Relaxed structures: P-3m1 HfS2(0001) on F-43m SiC(111)B

3 cells of HfS2(0001) on 4 of SiC(111)B, with [01-10] along [10-1]; the film is strained by −2.1% and −2.1% in the plane and +1.7% along its normal. The learned potential PET-MAD placed the film on the substrate, for up to three pairs of terminations. DFT then relaxed up to 6 Å on each side of the interface, with the rest of the substrate held and the rest of the film rigid, and the same atoms of each slab alone.

The slab of F-43m SiC(111)B alone (36 C and 36 Si atoms), relaxed in r2SCAN+rVV10:
72
Lattice="6.1523 0 0 -3.0762 5.3281 0 0 0 34.56" pbc="T T F"
Si 0.001 0.042 6.618
Si -1.5 2.639 6.617
Si 1.499 2.637 6.616
C 1.515 0.898 6.9
C 4.641 0.9 6.903
C 0.001 3.517 6.902
C 3.075 3.548 6.859
Si 1.546 0.883 8.782
Si 4.609 0.883 8.783
Si 0 3.559 8.782
Si 3.076 3.551 8.868
C 0.001 1.776 9.438
C 3.077 1.772 9.418
C -1.536 4.441 9.418
C 1.535 4.441 9.419
Si 0 1.776 11.316
Si 3.076 1.776 11.316
Si -1.538 4.44 11.316
Si 1.538 4.44 11.316
C 0 0 11.944
C 3.076 0 11.944
C -1.538 2.664 11.944
C 1.538 2.664 11.944
Si 0 0 13.828
Si 3.076 0 13.828
Si -1.538 2.664 13.828
Si 1.538 2.664 13.828
C 1.538 0.888 14.456
C 4.614 0.888 14.456
C 0 3.552 14.456
C 3.076 3.552 14.456
Si 1.538 0.888 16.34
Si 4.614 0.888 16.34
Si 0 3.552 16.34
Si 3.076 3.552 16.34
C 0 1.776 16.968
C 3.076 1.776 16.968
C -1.538 4.44 16.968
C 1.538 4.44 16.968
Si 0 1.776 18.851
Si 3.076 1.776 18.851
Si -1.538 4.44 18.851
Si 1.538 4.44 18.851
C 0 0 19.479
C 3.076 0 19.479
C -1.538 2.664 19.479
C 1.538 2.664 19.479
Si 0 0 21.363
Si 3.076 0 21.363
Si -1.538 2.664 21.363
Si 1.538 2.664 21.363
C 1.538 0.888 21.991
C 4.614 0.888 21.991
C 0 3.552 21.991
C 3.076 3.552 21.991
Si 1.55 0.895 23.887
Si 4.602 0.895 23.887
Si 3.076 3.538 23.887
Si 0 3.552 23.859
C 0 1.786 24.461
C -1.529 4.435 24.461
C 1.529 4.435 24.461
C 3.076 1.776 24.627
Si 0 1.665 26.326
Si -1.635 4.496 26.326
Si 1.634 4.496 26.326
Si 3.076 1.776 26.649
C 0 0 26.947
C -1.449 2.716 27.029
C 1.449 2.715 27.03
C 0 5.225 27.029
Si 0 3.552 27.898

The strained slab of P-3m1 HfS2(0001) alone (12 Hf and 24 S atoms), relaxed in r2SCAN+rVV10:
36
Lattice="6.1523 0 0 -3.0762 5.3281 0 0 0 34.56" pbc="T T F"
S 0.02 0.012 6.868
S 3.098 1.785 6.868
S 0.022 3.565 6.867
Hf 4.124 0.008 8.346
Hf 1.048 1.784 8.34
Hf -2.028 3.559 8.336
S 2.073 0.009 9.811
S -1.002 1.788 9.81
S 2.074 3.563 9.81
S 0.02 0.002 12.808
S 3.097 1.778 12.808
S 0.02 3.554 12.808
Hf 4.125 0.003 14.281
Hf 1.049 1.779 14.281
Hf -2.027 3.555 14.281
S 2.072 0.004 15.754
S -1.004 1.78 15.754
S 2.072 3.556 15.754
S 0.02 0.002 18.795
S 3.097 1.778 18.795
S 0.02 3.554 18.795
Hf 4.125 0.003 20.268
Hf 1.049 1.779 20.268
Hf -2.027 3.555 20.268
S 2.072 0.004 21.741
S -1.004 1.78 21.741
S 2.072 3.556 21.741
S 0.018 0.001 24.749
S 3.094 1.777 24.749
S 0.018 3.553 24.749
Hf 1.046 1.771 26.22
Hf -2.031 3.547 26.22
Hf 1.046 5.323 26.22
S 2.071 0.001 27.693
S -1.005 1.777 27.693
S 2.071 3.553 27.693

The interface (36 C, 12 Hf, 24 S and 36 Si atoms), relaxed in r2SCAN+rVV10:
108
Lattice="6.1523 0 0 -3.0762 5.3281 0 0 0 57.6" pbc="T T F"
C 3.077 1.777 6.782
Si 0.002 3.551 7.425
Si 1.597 0.923 7.673
Si 4.556 0.923 7.674
Si 3.076 3.485 7.671
C 0 1.791 8.132
C -1.524 4.432 8.126
C 1.525 4.432 8.13
C 3.077 1.776 8.486
Si 0 1.783 10.105
Si -1.533 4.436 10.103
Si 1.532 4.436 10.104
Si 3.076 1.774 10.263
C 6.152 0 10.71
C -1.523 2.673 10.757
C 1.521 2.672 10.756
C -0.001 5.307 10.756
Si 0 0 12.644
Si 3.076 0 12.644
Si -1.538 2.664 12.644
Si 1.538 2.664 12.644
C 1.538 0.888 13.272
C 4.614 0.888 13.272
C 0 3.552 13.272
C 3.076 3.552 13.272
Si 1.538 0.888 15.156
Si 4.614 0.888 15.156
Si 0 3.552 15.156
Si 3.076 3.552 15.156
C 0 1.776 15.784
C 3.076 1.776 15.784
C -1.538 4.44 15.784
C 1.538 4.44 15.784
Si 0 1.776 17.668
Si 3.076 1.776 17.668
Si -1.538 4.44 17.668
Si 1.538 4.44 17.668
C 0 0 18.295
C 3.076 0 18.295
C -1.538 2.664 18.295
C 1.538 2.664 18.295
Si 0 0 20.179
Si 3.076 0 20.179
Si -1.538 2.664 20.179
Si 1.538 2.664 20.179
C 1.538 0.888 20.807
C 4.614 0.888 20.807
C 0 3.552 20.807
C 3.076 3.552 20.807
Si 1.538 0.888 22.691
Si 4.614 0.888 22.691
Si 0 3.552 22.691
Si 3.076 3.552 22.691
C -0.004 1.776 23.322
C 3.078 1.776 23.316
C -1.539 4.435 23.324
C 1.541 4.446 23.312
Si -0.003 1.776 25.211
Si 3.078 1.778 25.206
Si -1.538 4.424 25.212
Si 1.548 4.452 25.189
C 0.017 0.004 25.847
C 3.076 0.001 25.813
C 1.538 2.677 25.786
C 4.612 2.646 25.875
Si 1.526 2.765 27.649
Si -0.011 5.235 27.685
Si 3.093 5.292 27.74
Si 4.548 2.678 27.81
C 4.608 0.819 28.345
C 1.531 0.963 28.316
C 3.019 3.574 28.4
S 4.746 0.277 30.122
S 1.703 1.404 30.101
S -0.937 3.447 30.187
Hf 2.873 3.532 30.883
Hf -0.255 1.727 31.844
Hf -0.227 5.217 31.828
S 1.05 3.479 32.949
S 3.756 1.861 32.982
S -2.364 5.103 32.971
S 1.815 1.712 36.018
S -1.261 3.488 36.018
S 1.815 5.264 36.018
Hf -0.232 1.712 37.491
Hf 2.844 3.489 37.491
Hf -0.232 5.264 37.491
S 3.867 1.713 38.964
S 0.791 3.489 38.964
S -2.285 5.265 38.964
S 1.815 1.712 42.005
S -1.261 3.488 42.005
S 1.815 5.264 42.005
Hf -0.232 1.712 43.478
Hf 2.844 3.489 43.478
Hf -0.232 5.264 43.478
S 3.867 1.713 44.951
S 0.791 3.489 44.951
S -2.285 5.265 44.951
S 1.813 1.71 47.959
S -1.263 3.486 47.959
S 1.813 5.262 47.959
Hf -0.236 1.704 49.429
Hf 2.84 3.48 49.429
Hf -0.236 5.256 49.429
S 3.866 1.711 50.903
S 0.79 3.487 50.903
S -2.286 5.263 50.903

The slab of F-43m SiC(111)B alone (36 C and 36 Si atoms), relaxed in r2SCAN+rVV10:
72
Lattice="6.1523 0 0 -3.0762 5.3281 0 0 0 34.56" pbc="T T F"
C 3.077 1.777 6.556
Si 0.002 3.551 7.199
Si 1.597 0.923 7.447
Si 4.556 0.923 7.448
Si 3.076 3.485 7.446
C 0 1.791 7.906
C -1.524 4.432 7.901
C 1.525 4.432 7.904
C 3.077 1.776 8.261
Si 0 1.783 9.879
Si -1.533 4.436 9.877
Si 1.532 4.436 9.878
Si 3.076 1.774 10.037
C 6.152 0 10.484
C -1.523 2.673 10.531
C 1.521 2.672 10.53
C -0.001 5.307 10.531
Si 0 0 12.418
Si 3.076 0 12.418
Si -1.538 2.664 12.418
Si 1.538 2.664 12.418
C 1.538 0.888 13.046
C 4.614 0.888 13.046
C 0 3.552 13.046
C 3.076 3.552 13.046
Si 1.538 0.888 14.93
Si 4.614 0.888 14.93
Si 0 3.552 14.93
Si 3.076 3.552 14.93
C 0 1.776 15.558
C 3.076 1.776 15.558
C -1.538 4.44 15.558
C 1.538 4.44 15.558
Si 0 1.776 17.442
Si 3.076 1.776 17.442
Si -1.538 4.44 17.442
Si 1.538 4.44 17.442
C 0 0 18.07
C 3.076 0 18.07
C -1.538 2.664 18.07
C 1.538 2.664 18.07
Si 0 0 19.953
Si 3.076 0 19.953
Si -1.538 2.664 19.953
Si 1.538 2.664 19.953
C 1.538 0.888 20.581
C 4.614 0.888 20.581
C 0 3.552 20.581
C 3.076 3.552 20.581
Si 1.538 0.888 22.465
Si 4.614 0.888 22.465
Si 0 3.552 22.465
Si 3.076 3.552 22.465
C 0 1.781 23.08
C 3.076 1.776 23.098
C -1.534 4.438 23.08
C 1.534 4.438 23.08
Si 0 1.764 24.976
Si 3.076 1.776 24.998
Si -1.548 4.446 24.976
Si 1.549 4.446 24.976
C 0 0 25.553
C -1.514 2.678 25.606
C 1.515 2.677 25.606
C 0 5.301 25.606
Si 0 0 27.471
Si 3.076 0.258 27.498
Si 1.761 2.535 27.499
Si 4.392 2.536 27.498
C 1.495 0.863 28.036
C 4.657 0.864 28.034
C 3.076 3.601 28.035
